Relaxed structures from a DFT study of a free-standing (111) film of 5 cation layers cut from polar orthorhombic (Pca21) HfO2; polar axis c, with 1 × (O replaced by N on the positive face and H⁺ added on the negative face) per 45 Å² cell

They can include metastable forms, forms that only their symmetry keeps from distorting, and reference structures, such as a clean host or a free molecule. Many lattices were held, and may come from another functional. Learned potentials proposed many of the starting structures, and made any amorphous part.

A film (1 H, 20 Hf, 1 N and 39 O atoms), relaxed in r2SCAN+rVV10:
61
Lattice="7.1084 0 0 3.5377 6.319 0 0 0 28.8" pbc="T T F"
O 0.985 0.015 7.024
O 8.659 5.674 7.045
O 3.586 2.563 7.255
O 6.858 2.556 7.628
Hf 3.434 4.883 7.845
Hf 5.134 1.339 7.973
Hf 1.771 1.626 7.981
Hf 7.206 4.571 8.19
O 3.372 0.272 8.592
O 8.962 3.701 8.767
O 5.158 4.421 8.841
O 6.341 0.03 9.166
O 4.669 2.007 9.882
N 1.544 1.395 9.979
O 7.191 4.599 10.278
Hf 3.39 0.481 10.734
Hf 8.763 3.285 10.941
Hf 5.31 3.687 10.857
Hf 7.135 0.269 11.05
O 3.357 4.452 10.993
O 6.872 2.31 11.587
O 5.431 5.706 11.74
O 5.102 0.177 11.849
O 2.874 2.022 12.109
O 8.153 4.028 12.887
O 5.101 3.422 12.956
O 7.194 0.299 13.265
Hf 6.969 2.469 13.701
Hf 8.852 5.71 13.778
Hf 5.186 5.339 13.882
O 3.334 0.146 14.031
Hf 3.551 2.253 14.004
O 3.321 4.301 14.504
O 5.402 1.433 14.672
O 1.553 2.162 14.786
O 6.371 4.016 15.048
O 4.584 6.021 15.83
O 8.664 5.442 15.906
O 3.61 2.307 16.222
Hf 3.391 4.473 16.613
Hf 1.756 1.364 16.742
Hf 5.169 1.043 16.867
Hf 7.089 4.276 16.913
O 6.876 2.145 16.959
O 6.851 6.289 17.457
O 8.929 3.44 17.59
O 5.1 4.119 17.694
O 9.947 6.013 18.009
O 1.554 1.155 18.825
O 4.532 1.72 18.785
O 7.162 4.346 19.157
Hf 5.259 3.468 19.611
Hf 3.392 0.115 19.657
Hf 8.645 2.982 19.668
Hf 10.471 6.307 19.905
O 3.25 4.047 19.967
O 6.792 2.133 20.375
O 5.221 5.445 20.429
O 8.625 6.113 20.654
O 2.639 1.649 21.011
H 3.139 1.941 21.776

A film (1 H, 20 Hf, 1 N and 39 O atoms), relaxed in r2SCAN+rVV10:
61
Lattice="7.1084 0 0 3.5377 6.319 0 0 0 28.9" pbc="T T F"
O 8.735 5.139 7.004
O 4.656 6.293 7.157
O 3.504 2.586 7.266
O 7.08 2.518 7.715
Hf 3.403 4.925 7.91
Hf 1.844 1.587 8.028
Hf 5.132 1.993 8.325
Hf 7.336 4.555 8.314
O 3.528 0.339 8.716
N 5.237 4.059 8.836
O 9.069 3.642 9.063
O 6.342 0.146 9.236
O 1.581 1.338 10.084
O 4.526 2.07 10.259
O 7.259 4.67 10.455
Hf 3.451 0.437 10.866
Hf 5.355 3.79 10.968
Hf 7.077 0.268 11.144
Hf 8.808 3.299 11.101
O 3.347 4.512 11.217
O 6.911 2.326 11.638
O 5.411 5.75 11.838
O 5.126 0.194 11.994
O 2.772 1.978 12.27
O 8.138 4.052 13.016
O 5.11 3.409 13.081
O 7.2 0.317 13.39
Hf 6.973 2.468 13.803
Hf 8.872 5.713 13.928
Hf 5.186 5.338 14.001
Hf 3.548 2.247 14.123
O 3.339 0.139 14.156
O 3.324 4.301 14.622
O 5.41 1.43 14.798
O 1.545 2.18 14.922
O 6.37 4.011 15.17
O 4.587 6.018 15.946
O 8.671 5.438 16.034
O 3.612 2.304 16.338
Hf 3.397 4.468 16.737
Hf 1.757 1.362 16.863
Hf 5.171 1.043 16.992
Hf 7.091 4.27 17.031
O 6.877 2.142 17.092
O 6.853 6.285 17.578
O 8.934 3.437 17.712
O 5.104 4.116 17.816
O 9.954 6.009 18.131
O 1.558 1.152 18.948
O 4.534 1.718 18.907
O 7.166 4.341 19.277
Hf 5.264 3.464 19.734
Hf 3.395 0.111 19.778
Hf 8.649 2.979 19.79
Hf 10.475 6.303 20.027
O 3.255 4.043 20.088
O 6.796 2.13 20.499
O 5.226 5.441 20.55
O 8.629 6.109 20.773
O 2.643 1.645 21.134
H 3.145 1.939 21.896

A film (1 H, 20 Hf, 1 N and 39 O atoms), relaxed in r2SCAN+rVV10:
61
Lattice="7.1084 0 0 3.5377 6.319 0 0 0 28.8" pbc="T T F"
O 4.589 6.26 7.02
O 8.675 5.654 7.101
O 3.513 2.565 7.258
N 6.862 2.544 7.651
Hf 3.427 4.847 7.821
Hf 1.698 1.624 7.925
Hf 5.144 1.365 7.986
Hf 7.215 4.525 8.213
O 3.326 0.26 8.661
O 9.003 3.697 8.883
O 5.086 4.464 8.952
O 6.38 0.032 9.193
O 4.616 2.005 9.925
O 1.536 1.389 9.994
O 7.183 4.583 10.339
Hf 3.419 0.439 10.738
Hf 5.302 3.674 10.857
Hf 8.76 3.304 10.973
Hf 7.096 0.227 11.065
O 3.326 4.446 11.136
O 6.89 2.271 11.578
O 5.402 5.723 11.731
O 5.102 0.149 11.854
O 2.82 1.975 12.108
O 8.126 4.016 12.902
O 5.098 3.392 12.963
O 7.173 0.277 13.294
Hf 6.953 2.44 13.703
Hf 8.846 5.683 13.805
Hf 5.172 5.314 13.879
O 3.322 0.119 14.032
Hf 3.53 2.225 13.998
O 3.308 4.271 14.509
O 5.382 1.409 14.677
O 1.539 2.141 14.792
O 6.357 3.992 15.055
O 4.575 5.992 15.834
O 8.655 5.417 15.915
O 3.595 2.281 16.223
Hf 3.383 4.445 16.619
Hf 1.744 1.337 16.745
Hf 5.155 1.021 16.874
Hf 7.075 4.25 16.917
O 6.864 2.118 16.963
O 6.839 6.263 17.462
O 8.917 3.415 17.594
O 5.089 4.091 17.701
O 9.937 5.987 18.014
O 1.542 1.129 18.83
O 4.519 1.695 18.791
O 7.15 4.319 19.163
Hf 5.247 3.442 19.619
Hf 3.379 0.089 19.662
Hf 8.633 2.956 19.672
Hf 10.458 6.28 19.91
O 3.237 4.021 19.972
O 6.78 2.107 20.381
O 5.209 5.419 20.435
O 8.613 6.088 20.659
O 2.627 1.623 21.016
H 3.126 1.915 21.78
